Relaxed surfaces of Fe2Co13 (P-1)

Miller indices refer to the conventional cell with roughly a = 4.3 Å, b = 5.6 Å, c = 7.5 Å, alpha = 102.9°, beta = 106.5°, gamma = 97.7°. A slab's termination, or an adsorbate's site, needn't be the most stable one. Unless it was free, the lattice is the bulk crystal's, which may come from another functional.

A (-113) slab (78 Co and 12 Fe atoms, net moment 175.6 μB), relaxed in r2SCAN+rVV10:
90
Lattice="6.5522 0 0 -2.343 12.2214 0 0 0 24.3378" pbc="T T F"
Fe 2.697 0.64 7.082
Co 4.666 2.256 7.106
Co 2.379 3.096 7.136
Co 0.042 3.881 7.102
Co 4.252 4.72 7.101
Co 1.911 5.506 7.148
Co 3.765 7.125 7.148
Co 1.412 7.94 7.146
Fe 2.77 11.996 7.054
Co 0.396 1.459 7.15
Co -0.435 6.306 7.156
Co -0.925 8.739 7.155
Co 3.284 9.532 7.174
Co 0.918 10.375 7.181
Co -1.44 11.163 7.191
Fe 5.147 3.559 9.047
Co 5.601 1.038 9.132
Co 3.295 1.858 9.133
Fe 0.997 2.708 9.089
Co 2.833 4.404 9.091
Co 0.515 5.224 9.095
Co 4.724 6.054 9.094
Co 2.366 6.861 9.081
Co 0.017 7.664 9.098
Co 4.239 8.447 9.124
Co 1.873 9.251 9.141
Co -0.478 10.059 9.15
Co 1.389 0.24 9.173
Co 3.728 10.852 9.157
Co 1.39 11.664 9.164
Co 6.08 2.426 11.142
Co 3.726 3.231 11.134
Co 1.388 4.053 11.143
Co 5.615 4.867 11.132
Fe 3.301 5.705 11.132
Fe 0.919 6.55 11.141
Co -1.399 7.371 11.139
Co 2.831 8.192 11.146
Co -1.869 9.81 11.144
Co 6.548 0.002 11.174
Co 4.205 0.813 11.17
Co 1.876 1.61 11.168
Co 0.488 9.009 11.16
Co 2.334 10.621 11.168
Co 0.006 11.414 11.181
Co 2.8 0.549 13.196
Co 0.451 1.364 13.17
Co 4.675 2.162 13.168
Co 2.331 2.972 13.164
Co -0.022 3.782 13.157
Co 4.203 4.574 13.17
Co 1.853 5.386 13.194
Co -0.503 6.187 13.178
Co 3.706 7.004 13.192
Co 1.384 7.825 13.199
Fe -0.934 8.646 13.196
Fe 3.235 9.491 13.206
Co 0.921 10.329 13.206
Co -1.404 11.143 13.195
Co 2.811 11.965 13.204
Fe 1.331 0.267 15.249
Co 5.585 1.117 15.205
Co 3.279 1.937 15.206
Co 0.939 2.735 15.164
Co 5.146 3.532 15.174
Co 2.809 4.344 15.181
Co 0.463 5.137 15.188
Co 4.664 5.945 15.196
Co 2.298 6.749 15.214
Co -0.032 7.532 15.24
Co 1.813 9.142 15.244
Co -0.531 9.972 15.243
Co 3.704 10.792 15.247
Co 4.171 8.335 15.257
Fe 1.39 11.637 15.291
Co 1.424 4.033 17.147
Co 4.214 0.718 17.231
Co 1.931 1.516 17.188
Co 5.618 4.821 17.157
Co 3.253 5.664 17.163
Co 0.91 6.457 17.183
Co 5.125 7.256 17.192
Co 2.771 8.071 17.19
Co 0.42 8.89 17.182
Co 4.626 9.69 17.189
Co 2.285 10.476 17.237
Co -0.057 11.315 17.236
Co 4.157 12.1 17.201
Fe -0.369 2.334 17.256
Fe 3.767 3.2 17.284

A (02-3) slab (78 Co and 12 Fe atoms, net moment 175.8 μB), relaxed in r2SCAN+rVV10:
90
Lattice="4.2882 0 0 2.1108 18.6851 0 0 0 24.3332" pbc="T T F"
Fe 4.186 4.974 7.048
Fe 2.044 13.703 6.972
Co 2.164 1.203 7.118
Co 4.323 2.442 7.136
Co 2.086 3.705 7.132
Co 2.096 8.712 7.147
Co 4.259 9.96 7.147
Co 2.12 11.17 7.126
Co 4.231 12.426 7.131
Co 2.058 6.244 7.181
Co 4.233 7.492 7.168
Co 4.194 14.952 7.175
Co 2.08 16.206 7.178
Co 4.232 17.413 7.16
Co 6.391 18.665 7.166
Fe 2.863 2.51 9.048
Co 0.752 1.208 9.103
Co 0.685 3.789 9.122
Co 2.817 5.033 9.148
Co 4.95 6.256 9.142
Co 2.824 7.491 9.141
Co 4.979 8.705 9.098
Co 2.865 9.937 9.102
Co 4.985 11.193 9.093
Fe 2.832 12.461 9.099
Co 4.972 13.741 9.13
Co 2.812 14.978 9.14
Co 4.956 16.206 9.146
Co 2.824 17.424 9.137
Co 4.976 18.638 9.099
Fe 3.547 1.251 11.147
Co 1.375 2.538 11.133
Co 1.391 7.464 11.14
Co 3.55 8.711 11.145
Fe 1.379 9.99 11.121
Co 3.532 18.681 11.137
Co 3.534 3.785 11.16
Co 1.388 5.013 11.152
Co 3.539 6.246 11.173
Co 3.511 11.24 11.156
Co 5.649 12.496 11.154
Co 3.523 13.728 11.161
Co 5.671 14.963 11.166
Co 3.53 16.194 11.152
Co 5.695 17.424 11.153
Co 4.238 0.056 13.196
Co 2.075 1.313 13.181
Co 4.24 2.543 13.182
Co 2.099 3.773 13.167
Co 4.246 5.008 13.172
Co 2.121 6.24 13.179
Co 4.259 7.496 13.177
Fe 2.102 8.747 13.212
Co 4.219 10.025 13.189
Co 2.09 11.273 13.193
Co 4.231 12.49 13.16
Co 2.093 13.724 13.181
Co 4.236 14.952 13.173
Co 2.106 16.198 13.2
Fe 4.223 17.485 13.187
Co 2.794 0.098 15.234
Co 0.658 1.312 15.197
Co 2.814 2.53 15.187
Co 0.67 3.759 15.193
Co 2.797 4.995 15.203
Fe 4.938 6.275 15.234
Co 2.785 7.543 15.24
Co 4.905 8.8 15.232
Co 2.79 10.031 15.236
Co 4.946 11.246 15.193
Co 2.82 12.481 15.191
Co 4.953 13.703 15.185
Co 2.796 14.948 15.211
Co 2.729 17.529 15.23
Fe 4.906 16.227 15.285
Co 1.378 0.072 17.168
Co 3.538 1.323 17.173
Co 1.402 2.531 17.155
Co 3.576 3.784 17.158
Co 3.539 6.311 17.203
Co 1.361 7.566 17.207
Co 3.511 8.777 17.186
Co 1.386 10.025 17.187
Co 3.537 11.244 17.165
Co 1.424 12.492 17.152
Co 5.683 15.031 17.202
Co 3.447 16.295 17.198
Co 5.605 17.533 17.215
Fe 3.584 13.762 17.285
Fe 1.437 5.033 17.361

A (120) slab (78 Co and 12 Fe atoms, net moment 175.5 μB), relaxed in r2SCAN+rVV10:
90
Lattice="7.4612 0 0 -1.1885 10.7474 0 0 0 24.3463" pbc="T T F"
Fe 2.567 5.769 6.991
Co 0.005 1.425 7.148
Fe 2.511 1.441 7.077
Co 1.266 3.581 7.136
Co 0.039 5.725 7.149
Co 1.304 7.895 7.135
Co 0.042 10.011 7.13
Co 5.017 1.46 7.181
Co 3.788 3.614 7.191
Co 6.26 3.592 7.165
Co 5.052 5.757 7.171
Co 3.803 7.921 7.187
Co 6.282 7.885 7.161
Co 2.593 10.041 7.155
Co 5.044 10.046 7.167
Co 1.258 0.708 9.105
Co 6.253 0.723 9.126
Co 0.023 2.836 9.099
Co 2.563 2.871 9.144
Fe 1.296 4.998 9.114
Co 3.816 5.032 9.148
Co 6.248 5 9.129
Co 0.039 7.144 9.105
Co 2.574 7.169 9.134
Co 5.049 7.172 9.148
Fe 1.335 9.334 9.073
Co 3.838 9.33 9.147
Co 6.256 9.307 9.106
Co 3.786 0.753 9.16
Co 5.028 2.87 9.151
Co 6.252 2.141 11.143
Fe 1.314 2.161 11.14
Co 0.052 4.285 11.145
Co 6.284 6.419 11.139
Co -1.152 10.728 11.129
Co 2.548 0.013 11.178
Co 3.808 2.158 11.172
Co 2.569 4.319 11.181
Co 5.044 4.296 11.156
Co 3.812 6.443 11.17
Co 1.342 6.456 11.162
Fe 0.078 8.585 11.161
Co 2.604 8.595 11.163
Co 5.05 8.582 11.159
Co 3.835 10.743 11.159
Fe 0.067 1.406 13.207
Co 2.59 1.426 13.203
Co 5.034 1.409 13.174
Co 1.345 3.586 13.217
Co 3.818 3.571 13.187
Co 6.294 3.554 13.168
Fe 0.114 5.73 13.185
Co 2.603 5.732 13.187
Co 5.05 5.719 13.183
Co 1.369 7.895 13.207
Co 3.842 7.871 13.176
Co 6.311 7.859 13.184
Co 0.14 10.03 13.201
Co 2.609 10.018 13.191
Co 5.084 9.996 13.166
Co 1.358 0.731 15.247
Co 3.814 0.697 15.195
Co 6.278 0.696 15.202
Co 2.589 2.844 15.22
Co 5.056 2.814 15.187
Co 0.123 2.859 15.241
Co 1.397 5.008 15.241
Co 3.815 4.984 15.199
Co 2.605 7.142 15.199
Co 5.08 7.146 15.212
Co 0.153 7.17 15.241
Co 1.405 9.314 15.218
Co 3.837 9.283 15.198
Fe 6.357 9.316 15.233
Fe 6.318 4.981 15.273
Co 1.375 2.142 17.199
Co 3.825 2.108 17.165
Co 0.15 4.303 17.216
Co 2.609 4.269 17.179
Co 5.06 4.273 17.192
Co 1.371 6.43 17.185
Co 3.851 6.394 17.159
Co 6.349 6.42 17.211
Co 0.153 8.589 17.197
Co 2.602 8.557 17.175
Co -1.074 10.734 17.21
Co 1.394 10.722 17.182
Co 3.865 10.701 17.155
Fe 6.331 2.126 17.269
Fe 5.087 8.546 17.356

A (2-10) slab (78 Co and 12 Fe atoms, net moment 175.6 μB), relaxed in r2SCAN+rVV10:
90
Lattice="7.4612 0 0 3.6641 10.7554 0 0 0 24.3408" pbc="T T F"
Co 2.469 -0.001 7.112
Co 3.681 2.133 7.118
Fe 4.894 4.249 7.071
Fe 6.178 6.482 7.095
Co 4.872 8.62 7.124
Co 6.189 2.097 7.199
Co 1.209 2.155 7.161
Co 2.395 4.32 7.154
Co 7.406 4.281 7.193
Co 3.655 6.468 7.153
Co 8.662 6.459 7.188
Co 7.432 8.621 7.168
Co 9.89 8.592 7.166
Co 3.661 10.745 7.176
Co 8.645 10.728 7.169
Co 1.21 0.749 9.112
Fe 3.749 0.749 9.088
Co 2.449 2.898 9.084
Co 4.997 2.878 9.146
Co 3.686 5.035 9.089
Co 2.449 7.173 9.139
Co 4.909 7.168 9.111
Co 3.654 9.325 9.116
Fe 6.146 9.295 9.069
Co 8.694 9.291 9.143
Co 6.249 0.705 9.161
Co 7.456 2.854 9.154
Co 6.205 5.001 9.159
Co 8.677 5.013 9.151
Co 7.438 7.139 9.173
Co 2.485 1.438 11.133
Fe 3.719 3.565 11.147
Co 2.453 5.751 11.149
Co 3.695 7.909 11.125
Co 4.931 10.058 11.117
Co 5.002 1.418 11.186
Co 7.482 1.444 11.161
Co 1.233 3.587 11.151
Co 6.248 3.574 11.178
Co 7.47 5.733 11.179
Fe 4.973 5.758 11.168
Co 6.212 7.885 11.167
Co 8.681 7.876 11.161
Co 7.432 10.022 11.163
Co 9.913 10.036 11.161
Co 0.025 0.017 13.163
Fe 2.553 0.026 13.194
Co 5.04 0.003 13.19
Co 6.252 2.146 13.179
Co 1.271 2.173 13.155
Co 3.787 2.153 13.208
Co 2.504 4.324 13.178
Co 5.006 4.288 13.224
Co 7.485 4.311 13.18
Co 6.241 6.437 13.216
Co 3.725 6.461 13.174
Co 8.717 6.47 13.18
Fe 4.964 8.588 13.173
Co 7.483 8.595 13.191
Co 9.928 8.613 13.162
Co 1.276 0.713 15.194
Co 6.278 0.737 15.187
Co 5.062 2.842 15.229
Co 7.485 2.886 15.179
Co 6.283 5.021 15.225
Co 8.704 5.055 15.198
Co 2.498 7.207 15.168
Co 5.028 7.179 15.23
Co 7.488 7.173 15.202
Co 3.732 9.345 15.182
Co 8.72 9.333 15.19
Co 3.823 0.692 15.257
Fe 2.523 2.841 15.253
Fe 3.79 5.051 15.272
Co 6.251 9.312 15.252
Co 7.545 1.493 17.142
Co 9.992 10.065 17.147
Co 5.064 1.436 17.18
Co 2.592 1.458 17.223
Co 1.292 3.618 17.172
Co 3.804 3.592 17.229
Co 6.275 3.601 17.165
Co 2.505 5.725 17.173
Co 5.065 5.726 17.217
Co 7.508 5.754 17.174
Fe 3.759 7.864 17.246
Co 6.282 7.879 17.188
Co 8.735 7.888 17.153
Co 7.542 10.027 17.187
Fe 5.043 10.097 17.27
